Relaxed structures: amorphous Hf76Mg13Al6Si5 oxide

A learned potential made each cell by melting and quenching, and DFT then relaxed it at 0 K.

A cell of the glass, with its volume free (Al2Hf27Mg5O66Si2), relaxed in r2SCAN+rVV10:
102
Lattice="10.884 0 0 0 10.884 0 0 0 10.884" pbc="T T T"
O 6.78 1.187 0.258
O 10.102 8.001 0.333
O 2.116 0.728 0.382
O 4.432 8.479 0.379
Mg 3.003 3.915 0.492
O 1.9 7.86 0.61
O 4.55 0.047 0.918
Al 8.406 0.776 0.864
Hf 2.809 9.794 0.931
Hf 5.904 5.624 1.102
O 7.874 6.599 1.113
O 3.896 5.572 1.179
Al 6.658 2.702 1.296
O 9.915 5.14 1.254
O 10.507 1.108 1.362
Hf 10.319 3.191 1.43
Si 0.474 8.126 1.386
O 8.415 2.503 1.552
O 1.457 3.422 1.613
Hf 7.473 8.657 1.888
O 0.701 9.648 1.925
O 8.654 10.367 2.096
O 6.1 4.104 2.392
O 5.886 7.149 2.513
O 0.277 7.087 2.618
O 3.373 9.639 2.888
Hf 4.785 0.481 2.953
O 6.335 1.731 2.98
Hf 9.21 6.11 2.954
O 6.171 9.671 3.105
Hf 10.468 0.228 3.161
O 3.595 2.047 3.216
O 10.482 2.446 3.41
O 8.485 7.909 3.44
Hf 1.972 3.077 3.522
Hf 4.85 8.217 3.771
O 8.235 4.632 3.93
O 2.447 4.954 3.888
O 1.348 0.44 4.058
Hf 6.65 3.369 4.175
O 10.569 5.291 4.248
Hf 1.373 6.504 4.438
O 3.047 7.709 4.506
O 0.694 8.61 4.824
Hf 2.399 9.787 4.893
O 4.325 10.662 4.917
O 9.355 10.714 4.916
Hf 9.884 3.53 5.139
Mg 7.513 8.982 5.163
O 8.095 2.431 5.254
O 1.062 3.067 5.322
O 5.248 3.848 5.454
O 5.763 8.084 5.495
O 9.011 7.924 6.088
Hf 10.345 9.473 6.156
O 6.78 10.751 6.23
O 0.955 6.24 6.442
O 3.326 9.147 6.737
O 1.19 10.557 6.675
Hf 8.329 1.046 6.751
O 10.176 2.052 6.813
O 9.348 4.719 6.756
Si 4.593 4.134 6.913
Hf 1.582 2.003 6.954
Hf 4.928 10.53 6.989
O 3.064 3.554 7.098
Mg 4.607 7.58 7.097
O 4.15 5.7 7.178
Hf 9.905 6.596 7.331
O 3.437 1.02 7.354
O 9.165 10.303 7.699
O 0.06 8.354 7.847
O 0.786 3.673 7.919
O 5.622 3.633 8.044
Hf 2.037 5.252 7.969
O 8.033 2.189 8.339
O 5.46 8.969 8.295
Hf 1.916 9.18 8.264
Hf 9.686 3.487 8.454
O 2.643 7.341 8.629
O 5.368 0.576 8.906
O 1.498 1.49 8.906
O 8.719 7.427 8.912
O 10.799 5.749 9.044
Mg 6.429 4.954 9.16
O 8.36 4.807 9.307
Hf 9.448 9.273 9.43
Mg 6.282 2.278 9.478
Hf 3.413 1.176 9.562
O 3.225 9.951 9.627
O 0.535 9.854 9.717
O 2.56 5.055 9.859
O 5.44 6.33 10.059
Hf 5.576 9.784 10.149
O 9.223 0.195 10.283
O 10.377 2.824 10.284
Hf 0.309 0.87 10.379
Hf 9.315 6.14 10.414
O 4.148 2.671 10.462
Hf 3.49 6.774 10.48
O 7.395 9.174 10.749
O 6.464 3.912 10.852

A cell of the glass, with its volume free (Al2Hf27Mg4O65Si2), relaxed in r2SCAN+rVV10:
100
Lattice="10.6485 0 0 0 10.6485 0 0 0 10.6485" pbc="T T T"
O 0.405 2.867 0.011
Hf 0.161 7.03 0.073
Hf 6.74 3.004 0.285
Si 1.825 3.2 0.743
O 10.049 8.937 0.655
Al 1.582 0.329 0.85
Mg 9.533 3.798 1.024
O 1.972 6.934 1.035
O 4.863 7.68 0.973
O 8.346 2.026 1.113
O 2.58 1.781 1.182
Hf 9.009 0.11 1.328
O 7.318 7.252 1.443
O 2.732 9.744 1.409
Hf 4.643 0.815 1.57
O 10.167 5.772 1.576
O 6.094 10.144 1.612
O 0.179 0.754 1.833
O 7.425 4.271 1.913
O 5.839 2.277 2.097
O 1.378 3.831 2.15
Mg 8.327 5.913 2.412
Hf 5.992 8.362 2.551
Hf 1.348 5.858 2.745
O 9.617 3.233 3.002
Hf 7.618 2.707 3.194
O 8.278 0.667 3.274
Hf 0.64 2.176 3.399
O 3.177 5.373 3.43
O 4.084 8.122 3.385
O 3.877 0.379 3.464
O 0.99 7.872 3.526
Hf 2.428 9.339 3.464
O 6.066 6.522 3.888
O 1.208 0.211 4.114
Al 4.319 6.508 4.053
O 8.853 6.587 4.1
O 2.347 2.766 4.342
O 6.413 9.336 4.374
O 0.765 5.166 4.528
O 7.457 4.06 4.727
O 6.132 1.553 4.807
Hf 10.112 7.789 5.035
Hf 7.615 0.056 5.145
Hf 3.793 1.503 5.141
O 9.614 9.755 5.056
O 10.345 2.155 5.182
O 4.415 3.368 5.508
Hf 2.597 4.514 5.501
Hf 7.345 6.206 5.533
O 2.919 9.069 5.463
Mg 10.079 4.121 5.605
O 3.712 6.298 5.685
Hf 0.289 0.471 6.004
Mg 5.04 9.247 5.971
Hf 6.365 3.107 6.212
O 2.189 1.125 6.292
O 0.949 7.347 6.318
O 8.532 7.721 6.33
O 7.994 1.754 6.532
O 6.02 7.645 6.623
O 8.854 5.228 6.652
Si 2.126 8.358 6.713
O 1.103 4.049 6.778
O 6.153 5.056 6.83
O 6.669 10.143 6.95
O 4.325 0.267 7.016
O 1.222 9.618 7.39
Hf 4.673 6.384 7.503
O 3.491 4.713 7.692
O 3.314 8.008 7.733
O 9.212 10.104 7.662
O 0.297 1.447 7.897
O 5.382 2.489 7.892
Hf 7.606 8.571 7.955
Hf 2.558 0.423 8.185
Hf 8.898 1.502 8.339
O 9.453 3.44 8.426
Hf 0.83 3.501 8.646
Hf 8.874 5.503 8.624
Hf 5.673 0.419 8.716
O 2.58 2.288 8.767
O 7.057 6.705 8.851
Hf 4.135 3.513 9.134
O 9.4 7.668 9.052
Hf 10.462 9.515 9.195
O 7.227 1.743 9.37
O 0.119 5.42 9.39
O 4.447 6.733 9.486
O 6.75 9.566 9.45
O 3.959 10.058 9.512
O 1.399 8.127 9.558
O 1.375 0.032 9.843
O 9.37 0.38 10.037
O 7.99 4.64 10.218
Hf 3.286 8.193 10.339
O 4.955 1.782 10.375
O 2.6 4.175 10.396
O 5.396 4.486 10.428
Hf 6.162 6.361 10.614

A cell of the glass, with its volume free (Al2Hf27Mg5O64Si), relaxed in r2SCAN+rVV10:
99
Lattice="10.6003 0 0 0 10.6003 0 0 0 10.6003" pbc="T T T"
Hf 1.919 1.035 0.111
Hf 2.044 7.283 0.174
O 5.744 1.261 0.281
O 5.744 3.88 0.434
O 8.567 5.403 0.434
O 3.392 2.457 0.597
O 1.006 5.689 0.597
Hf 10.333 4.256 0.799
O 4.299 9.361 0.926
Hf 7.809 0.879 1.015
O 3.613 6.182 1.038
O 0.753 2.478 1.057
O 9.506 10.416 1.147
O 8.685 2.796 1.367
O 6.255 6.648 1.443
O 8.949 7.747 1.366
Mg 6.056 8.633 1.59
Hf 4.99 2.452 1.817
O 1.832 0.285 1.982
O 1.997 8.094 2.035
Hf 7.972 6.115 2.34
O 7.196 9.976 2.468
O 6.806 1.894 2.599
Hf 3.415 9.755 2.69
O 9.744 4.794 2.846
Hf 9.069 9.318 2.757
Hf 0.666 1.667 2.927
Mg 3.969 6.431 2.941
O 4.331 0.887 3.189
O 1.862 3.317 3.329
O 4.752 8.365 3.277
O 9.425 0.878 3.401
Hf 8.342 3.043 3.393
O 4.637 3.5 3.545
O 7.104 4.59 3.454
Si 1.416 7.689 3.504
O 10.431 7.792 3.628
O 7.88 7.576 3.745
Mg 6.411 0.52 3.925
O 1.984 6.213 3.854
O 2.087 8.985 4.254
Hf 0.649 4.615 4.435
O 5.125 6.113 4.411
O 10.12 2.867 4.471
O 1.613 0.984 4.559
Al 5.627 4.49 4.729
Hf 3.192 2.531 4.76
O 9.19 9.641 4.921
O 7.583 1.989 5.051
Hf 5.641 7.933 5.217
O 6.155 9.857 5.272
Hf 9.21 7.72 5.433
Hf 9.485 0.936 5.599
O 10.199 5.854 5.708
O 1.759 3.645 5.866
O 3.635 0.939 6.017
O 4.306 3.796 5.961
O 3.917 8.717 6.021
Hf 2.253 10.123 5.958
O 6.852 4.401 6.064
O 7.425 7.413 6.273
Mg 5.231 0.126 6.707
O 0.498 0.273 6.832
O 0.08 8.261 6.806
O 8.062 0.511 7.029
O 9.478 2.622 6.986
O 5.081 6.698 7.044
Hf 7.406 2.671 7.094
O 2.31 6.427 7.065
Hf 3.011 4.513 7.378
Al 3.554 7.61 7.401
Hf 6.907 5.885 7.553
Hf 0.234 6.37 7.688
O 5.765 1.726 7.883
O 2.483 9.218 7.854
Hf 0.421 2.702 8.231
O 1.035 4.635 8.182
O 8.868 6.386 8.258
O 5.54 9.622 8.283
O 2.631 2.766 8.399
O 7.202 4.069 8.514
Hf 0.487 9.538 8.577
Hf 7.411 10.362 8.771
O 4.393 4.574 8.91
O 9.068 9.156 8.88
O 0.515 0.925 9.291
O 3.651 7.41 9.326
O 3.491 0.736 9.389
Hf 4.559 2.493 9.405
O 6.571 6.74 9.409
O 0.519 7.529 9.352
O 9.882 3.489 9.621
Hf 4.014 9.479 9.559
O 7.995 1.424 9.665
Hf 8.391 7.52 10.028
Mg 7.884 3.571 10.215
O 1.878 9.476 10.28
Hf 5.136 5.745 10.473
O 7.124 9.2 10.492

A cell of the glass, with its volume free (Al2Hf27Mg5O66Si2), relaxed in r2SCAN+rVV10:
102
Lattice="10.8042 0 0 0 10.8042 0 0 0 10.8042" pbc="T T T"
O 5.476 5.045 0.128
O 9.257 0.705 0.495
O 10.204 6.202 0.655
O 3.975 8.907 0.668
O 9.149 8.863 0.676
O 2.172 1.739 0.846
Al 2.759 7.664 0.802
O 6.537 7.508 0.886
Hf 3.143 10.676 0.868
O 4.987 0.795 1.02
O 1.743 4.664 1.123
Hf 0.219 1.643 1.406
O 7.798 5.105 1.415
O 3.7 6.301 1.409
Hf 8.65 7.092 1.472
Si 9.061 10.239 1.519
O 10.111 3.381 1.718
Mg 6.05 9.401 1.699
O 4.167 3.856 1.899
O 1.458 8.048 1.92
Hf 5.775 5.832 1.995
Hf 5.533 2.358 2.171
O 7.501 2.046 2.285
O 7.801 10.171 2.521
O 10.461 10.632 2.456
Hf 2.715 5.061 2.872
O 2.913 10.61 2.934
Hf 8.472 3.667 2.98
O 7.19 7.121 3.139
O 6.36 4.114 3.169
O 9.826 7.491 3.184
Si 0.684 7.557 3.263
O 1.1 1.879 3.395
O 5.091 9.265 3.407
O 1.284 6.142 3.741
O 4.446 6.159 3.66
O 5.371 1.272 3.819
Mg 7.458 0.804 3.869
Hf 1.154 10.681 3.932
Al 4.305 10.695 4.235
O 9.05 5.006 4.35
O 3.052 3.77 4.417
O 1.015 8.689 4.464
Mg 5.078 4.518 4.562
O 8.798 2.396 4.69
Hf 5.445 7.752 4.683
Hf 8.43 6.825 4.869
O 6.51 5.969 5.147
Hf 1.831 2.49 5.314
O 2.913 0.587 5.36
O 0.339 0.717 5.576
O 7.867 0.094 5.66
O 7.139 8.324 5.661
O 4.945 9.962 5.851
O 0.459 3.752 6.127
Mg 9.246 4.085 6.113
O 9.87 7.405 6.157
Hf 9.361 1.174 6.338
O 5.119 4.309 6.36
O 4.595 7.207 6.424
Mg 0.878 8.008 6.386
O 8.222 5.7 6.921
O 1.954 6.497 6.914
Hf 6.796 9.85 6.999
Hf 6.17 5.85 7.131
O 2.678 2.986 7.214
Hf 3.656 10.695 7.391
O 8.996 2.687 7.546
Hf 1.479 4.735 7.622
O 5.021 1.385 7.714
O 2.415 9.053 7.682
Hf 4.609 3.319 7.945
O 1.811 0.728 8.014
Hf 9.346 6.968 8.143
Hf 3.426 7.252 8.129
O 9.941 0.292 8.216
O 7.845 8.501 8.178
O 7.404 0.501 8.43
O 3.556 5.16 8.423
O 0.038 8.264 8.353
O 5.263 9.601 8.412
O 6.354 4.307 8.457
O 10.623 5.41 8.628
O 5.369 6.946 8.796
Hf 0.711 10.024 8.841
Hf 8.858 1.726 9.409
Hf 2.162 1.975 9.603
O 1.683 4.016 9.556
O 3.653 0.382 9.655
Hf 5.755 0.684 9.745
O 7.978 6.46 9.734
Hf 6.595 8.163 9.745
O 3.983 2.982 9.885
O 9.068 3.692 10.046
O 2.602 6.895 10.016
O 0.162 2.097 10.141
O 6.902 2.336 10.243
Hf 7.273 4.505 10.203
Hf 3.405 4.884 10.618
Hf 10.795 4.54 10.698
O 6.603 9.949 10.671
O 1.335 10.275 10.683

A cell of the glass, with its volume free (Al2Hf27Mg4O65Si2), relaxed in r2SCAN+rVV10:
100
Lattice="10.6436 0 0 0 10.6436 0 0 0 10.6436" pbc="T T T"
Hf 10.166 8 0.117
Hf 2.491 5.969 0.159
O 0.6 10.033 0.321
Hf 0.68 3.427 0.384
O 6.743 5.246 0.356
O 6.996 2.762 0.498
O 4.548 6.247 0.552
O 0.596 5.379 0.794
Hf 5.028 4.116 0.876
O 6.242 8.098 0.932
O 3.711 9.104 0.996
O 8.597 9.514 0.982
O 9.471 3.008 1.085
Hf 4.562 0.309 1.291
Hf 8.381 1.154 1.309
O 8.827 6.664 1.341
Hf 7.958 4.378 1.633
O 4.509 2.295 1.726
O 6.609 0.455 1.951
O 3.249 4.428 2.009
O 2.515 0.664 2.094
O 2.597 6.828 2.099
O 0.108 8.184 2.132
Hf 4.437 7.642 2.275
Mg 10.55 6.214 2.444
Hf 7.748 8.196 2.368
Hf 0.997 9.991 2.427
O 0.998 2.992 2.455
O 6.184 4.448 2.63
O 10.044 0.737 2.655
Hf 2.885 2.539 2.944
O 7.904 2.464 2.91
O 9.348 4.718 3.306
Al 2.764 5.477 3.41
O 4.771 0.014 3.458
O 6.047 8.036 3.549
Hf 9.886 2.69 3.572
O 2.792 9.054 3.593
O 7.87 9.763 3.739
O 4.351 6.173 3.81
Hf 6.611 1.03 3.93
O 1.124 6.021 4.026
O 8.447 7.24 4.076
O 0.586 9.666 4.427
Si 3.419 10.391 4.365
O 3.265 3.922 4.468
Hf 5.409 4.534 4.53
O 2.756 1.256 4.578
Mg 9.486 10.273 4.63
O 5.434 2.488 4.747
O 8.595 1.398 4.967
Hf 1.336 7.803 4.989
Hf 9.179 5.769 5.217
O 0.091 3.115 5.279
O 7.359 4.675 5.332
Hf 7.131 8.451 5.348
O 6.379 10.628 5.722
O 3.627 10.003 5.899
Mg 3.691 2.4 5.964
O 10.376 7.3 6.012
O 2.737 7.284 6.166
O 8.662 9.533 6.348
O 4.98 5.089 6.465
O 7.875 6.748 6.627
O 5.593 8.189 6.582
Hf 8.042 0.903 6.816
O 9.861 4.854 7.009
Hf 0.343 3.069 7.225
O 2.291 2.869 7.327
Hf 4.987 10.068 7.284
Hf 6.873 5.013 7.372
O 9.939 1.368 7.508
Hf 4.127 6.801 7.487
O 7.188 2.649 7.568
Mg 9.249 7.986 7.58
O 4.506 1.403 7.752
O 6.878 10.589 8.196
O 1.461 10.066 8.359
Si 9.641 5.234 8.629
O 4.099 8.754 8.604
O 5.681 6.03 8.654
O 8.136 4.813 8.923
O 2.928 6.158 8.874
O 9.997 6.732 9.039
Hf 3.134 2.275 9.107
O 0.016 4.076 9.126
Hf 10.58 0.276 9.2
O 9.414 9.23 9.162
Hf 6.48 1.912 9.343
O 7.349 7.745 9.323
O 1.045 1.916 9.669
O 4.933 3.17 9.651
Hf 2.614 9.348 9.828
O 8.497 0.957 9.931
Hf 7.38 9.537 9.952
O 3.309 0.613 10.208
Al 6.187 6.723 10.234
O 5.794 0.216 10.292
O 2.616 3.86 10.357
O 1.493 7.741 10.371

A cell of the glass, with its volume free (Al2Hf27Mg5O66Si2), relaxed in r2SCAN+rVV10:
102
Lattice="10.6316 0 0 0 10.6316 0 0 0 10.6316" pbc="T T T"
O 6.335 7.426 0.248
O 7.708 5.25 0.305
O 1.224 7.895 0.338
O 3.8 10.033 0.389
O 2.492 4.893 0.582
O 3.717 7.281 0.589
Hf 5.827 2.801 0.74
O 5.295 4.867 0.701
O 6.345 9.989 0.725
Hf 0.862 3.493 0.932
O 10.571 5.471 0.962
O 9.066 9.971 0.97
Hf 7.866 8.391 1.172
O 1.181 10.266 1.225
O 7.519 1.76 1.411
Si 4.994 10.411 1.494
O 2.161 2.025 1.636
Hf 2.494 8.713 1.702
O 4.892 1.329 1.936
O 10.177 2.195 2.015
Hf 3.69 5.651 2.033
Hf 7.107 5.469 2.237
O 8.56 6.91 2.388
O 6.599 3.585 2.617
O 4.539 9.314 2.592
Hf 0.844 0.718 2.903
O 1.106 4.267 2.862
O 2.382 6.97 2.867
Hf 10.423 5.821 3.006
O 5.572 6.546 2.992
Mg 3.514 2.301 3.073
Hf 8.44 2.59 3.05
O 7.388 8.934 3.248
O 8.74 4.632 3.342
O 4.008 4.201 3.372
O 0.074 7.752 3.539
O 2.028 9.645 3.496
O 9.915 10.582 3.902
Hf 5.583 8.356 4.098
O 2.058 1.62 4.281
O 7.447 1.424 4.376
Hf 9.098 8.723 4.393
Mg 1.143 3.401 4.673
O 4.81 2.057 4.821
O 9.76 2.739 4.778
O 3.838 7.792 4.815
Hf 1.792 8.035 4.757
O 0.228 5.359 5.077
O 5.409 10.259 5.054
Si 6.088 1.091 5.163
Hf 4.598 4.144 5.39
O 8.589 6.922 5.542
Mg 3.314 0.645 5.586
Mg 9.246 0.963 5.592
O 2.694 4.068 5.792
O 0.165 8.644 5.919
O 8.362 9.816 5.934
O 7.107 4.351 5.988
Hf 9.276 4.388 5.959
O 6.078 7.989 6.084
O 2.7 9.426 6.23
O 4.912 5.856 6.296
O 2.139 6.788 6.443
O 6.522 1.143 6.759
Al 1.712 5.131 6.849
O 0.037 0.956 6.946
Hf 4.013 7.696 6.911
Hf 6.881 6.25 7.021
O 0.424 3.905 7.111
O 4.872 3.226 7.242
Hf 6.847 9.638 7.245
Hf 9.741 7.506 7.31
O 2.687 1.313 7.373
O 8.758 2.78 7.352
Hf 1.264 10.153 7.465
O 8.934 5.577 7.705
Hf 6.816 3.004 7.789
O 7.849 7.881 7.894
O 4.933 9.353 7.995
Hf 10.512 2.38 8.429
Hf 3.258 2.898 8.447
O 2.645 4.898 8.407
O 10.359 9.081 8.362
O 6.69 4.834 8.622
O 5.408 6.865 8.649
O 0.397 6.432 8.741
O 3.083 7.839 8.792
O 7.362 10.183 9.03
O 1.65 10.312 9.369
O 9.864 0.88 9.678
O 6.899 2.323 9.688
O 1.578 2.542 9.662
Hf 2.135 6.408 9.817
Hf 4.833 8.483 9.812
Hf 9.443 5.626 9.918
O 9.966 3.674 9.967
Al 6.175 5.819 10.008
O 4.248 2.325 10.079
Hf 10.625 9.405 10.322
Hf 8.065 0.714 10.419
O 9.196 7.675 10.436
Mg 2.5 0.95 10.61
